Relaxed structures: Fm-3m Cs2TeCl6(110) on P42/nmc HfO2(100)

1 cell of Cs2TeCl6(110) on 4 of HfO2(100), with [1-10] along [010]; the film is strained by −0.8% and −2.9% in the plane and +1.4% along its normal. The learned potential PET-MAD placed the film on the substrate, for up to three pairs of terminations. DFT then relaxed up to 6 Å on each side of the interface, with the rest of the substrate held and the rest of the film rigid, and the same atoms of each slab alone.

The interface (30 Cl, 10 Cs, 44 Hf, 88 O and 5 Te atoms), relaxed in r2SCAN+rVV10:
177
Lattice="7.1284 0 0 0 10.3046 0 0 0 51.84" pbc="T T F"
O 1.782 0.911 6.596
O 5.346 0.911 6.596
O 1.782 6.063 6.596
O 5.346 6.063 6.596
O 1.781 3.343 6.661
O 5.345 3.343 6.661
O 1.781 8.495 6.661
O 5.345 8.495 6.661
Hf -0.001 2.046 6.936
Hf 3.564 2.046 6.936
Hf -0.001 7.199 6.936
Hf 3.564 7.199 6.936
Hf 1.782 4.676 8.2
Hf 5.347 4.676 8.2
Hf 1.782 9.829 8.2
Hf 5.347 9.829 8.2
O 0.001 0.693 8.448
O 3.565 0.693 8.448
O 0.001 5.846 8.448
O 3.565 5.846 8.448
O 3.563 3.313 8.495
O 7.128 3.313 8.495
O 3.563 8.465 8.495
O 7.128 8.465 8.495
O 1.781 4.135 10.261
O 5.345 4.135 10.261
O 1.781 9.288 10.261
O 5.345 9.288 10.261
O 1.783 1.568 10.417
O 5.347 1.568 10.417
Hf 0.002 2.522 10.427
Hf 3.566 2.522 10.427
O 1.783 6.72 10.417
O 5.347 6.72 10.417
Hf 0.002 7.675 10.427
Hf 3.566 7.675 10.427
Hf 1.782 0 12.1
Hf 5.346 0 12.1
O 0 1.038 12.1
O 3.564 1.038 12.1
O 0 3.615 12.1
O 3.564 3.615 12.1
Hf 1.782 5.152 12.1
Hf 5.346 5.152 12.1
O 0 6.191 12.1
O 3.564 6.191 12.1
O 0 8.767 12.1
O 3.564 8.767 12.1
O 1.782 1.538 13.882
O 5.346 1.538 13.882
Hf 0 2.576 13.882
Hf 3.564 2.576 13.882
O 1.782 4.114 13.882
O 5.346 4.114 13.882
O 1.782 6.69 13.882
O 5.346 6.69 13.882
Hf 0 7.729 13.882
Hf 3.564 7.729 13.882
O 1.782 9.266 13.882
O 5.346 9.266 13.882
Hf 1.782 0 15.664
Hf 5.346 0 15.664
O 0 1.038 15.664
O 3.564 1.038 15.664
O 0 3.615 15.664
O 3.564 3.615 15.664
Hf 1.782 5.152 15.664
Hf 5.346 5.152 15.664
O 0 6.191 15.664
O 3.564 6.191 15.664
O 0 8.767 15.664
O 3.564 8.767 15.664
O 1.782 1.538 17.447
O 5.346 1.538 17.447
Hf 0 2.576 17.447
Hf 3.564 2.576 17.447
O 1.782 4.114 17.447
O 5.346 4.114 17.447
O 1.782 6.69 17.447
O 5.346 6.69 17.447
Hf 0 7.729 17.447
Hf 3.564 7.729 17.447
O 1.782 9.266 17.447
O 5.346 9.266 17.447
Hf 1.782 0 19.229
Hf 5.346 0 19.229
O 0 1.038 19.229
O 3.564 1.038 19.229
O 0 3.615 19.229
O 3.564 3.615 19.229
Hf 1.782 5.152 19.229
Hf 5.346 5.152 19.229
O 0 6.191 19.229
O 3.564 6.191 19.229
O 0 8.767 19.229
O 3.564 8.767 19.229
O 1.782 1.563 20.91
O 5.346 1.556 20.92
Hf 0 2.516 20.911
Hf 3.564 2.516 20.911
O 1.782 6.716 20.915
O 5.346 6.713 20.931
Hf 0.002 7.677 20.908
Hf 3.563 7.677 20.908
O 1.782 4.128 21.059
O 5.346 4.125 21.051
O 1.782 9.284 21.064
O 5.346 9.275 21.066
O 3.569 3.35 22.819
O 7.124 3.35 22.819
O 0.02 8.488 22.841
O 3.544 8.488 22.841
O 0.006 0.716 22.862
O 3.558 0.716 22.862
O 0.011 5.878 22.861
O 3.553 5.878 22.861
Hf 1.782 4.691 23.09
Hf 5.346 4.689 23.083
Hf 1.782 9.862 23.121
Hf 5.346 9.869 23.107
Hf 3.578 2.084 24.405
Hf 7.115 2.084 24.405
Hf 3.577 7.207 24.369
Hf 7.116 7.207 24.369
O 1.782 3.37 24.605
O 5.346 3.373 24.611
O 1.782 0.909 24.717
O 5.346 0.922 24.689
O 5.346 6.076 24.71
O 1.782 8.525 24.727
O 5.346 8.512 24.658
O 1.782 6.079 24.768
Cl 0.18 2.318 27.038
Cl 3.385 2.318 27.039
Cs 1.782 9.69 27.57
Cs 1.783 5.036 28.308
Cl 5.347 10.059 28.637
Te 5.347 2.282 28.747
Cl 5.347 4.848 28.686
Cl 0.011 7.5 30.329
Cl 3.555 7.5 30.329
Cl 3.568 2.294 30.468
Cl 7.126 2.294 30.467
Cl 1.783 4.925 32.145
Te 1.783 7.487 32.163
Cl 1.784 10.01 32.227
Cs 5.348 4.906 32.255
Cs 5.347 10.02 32.25
Cl 0.008 7.464 34.007
Cl 3.558 7.462 34.007
Cl 3.572 2.311 34.08
Cl 7.123 2.309 34.08
Te 5.348 2.31 35.904
Cs 1.783 4.9 35.904
Cl 5.35 4.869 35.903
Cs 1.784 10.025 35.904
Cl 5.344 10.056 35.904
Cl 3.572 2.312 37.727
Cl 7.122 2.31 37.727
Cl 0.008 7.463 37.801
Cl 3.559 7.461 37.801
Cl 1.78 4.904 39.625
Cs 5.348 4.873 39.624
Te 1.783 7.463 39.624
Cl 1.786 10.021 39.623
Cs 5.347 10.053 39.624
Cl 3.579 2.306 41.524
Cl 7.118 2.303 41.523
Cl 0.008 7.463 41.472
Cl 3.553 7.462 41.478
Cs 1.786 4.799 43.247
Cs 1.787 10.124 43.258
Te 5.349 2.31 43.423
Cl 5.347 4.871 43.359
Cl 5.344 10.051 43.371
Cl 0.046 2.311 45.144
Cl 3.523 2.313 45.142

The strained slab of Fm-3m Cs2TeCl6(110) alone (30 Cl, 10 Cs and 5 Te atoms), relaxed in r2SCAN+rVV10:
45
Lattice="7.1284 0 0 0 10.3046 0 0 0 32" pbc="T T F"
Cl 0.042 2.276 6.771
Cl 3.524 2.277 6.771
Te 5.347 2.273 8.48
Cl 5.346 10.018 8.545
Cl 5.347 4.833 8.553
Cs 1.783 4.772 8.686
Cs 1.784 10.079 8.679
Cl 0.002 2.271 10.384
Cl 3.563 2.271 10.384
Cl 3.569 7.426 10.457
Cl 7.123 7.427 10.458
Cs 5.347 4.787 12.262
Cl 1.781 4.875 12.31
Te 1.782 7.426 12.298
Cl 1.783 9.975 12.31
Cs 5.347 10.063 12.261
Cl 0.007 7.427 14.109
Cl 3.557 7.425 14.11
Cl 3.571 2.274 14.183
Cl 7.121 2.271 14.183
Te 5.346 2.273 16.006
Cl 5.349 4.832 16.005
Cs 1.781 4.863 16.006
Cs 1.782 9.988 16.006
Cl 5.343 10.019 16.007
Cl 3.571 2.274 17.83
Cl 7.121 2.272 17.83
Cl 0.006 7.426 17.903
Cl 3.557 7.424 17.903
Cs 5.346 4.835 19.727
Cl 1.778 4.866 19.727
Te 1.782 7.425 19.727
Cl 1.785 9.984 19.726
Cs 5.345 10.015 19.727
Cl 3.578 2.268 21.626
Cl 7.117 2.266 21.626
Cl 0.007 7.426 21.575
Cl 3.552 7.424 21.581
Cs 1.784 4.761 23.35
Cs 1.785 10.086 23.36
Te 5.348 2.273 23.525
Cl 5.346 4.834 23.462
Cl 5.343 10.013 23.474
Cl 0.044 2.274 25.246
Cl 3.521 2.276 25.245
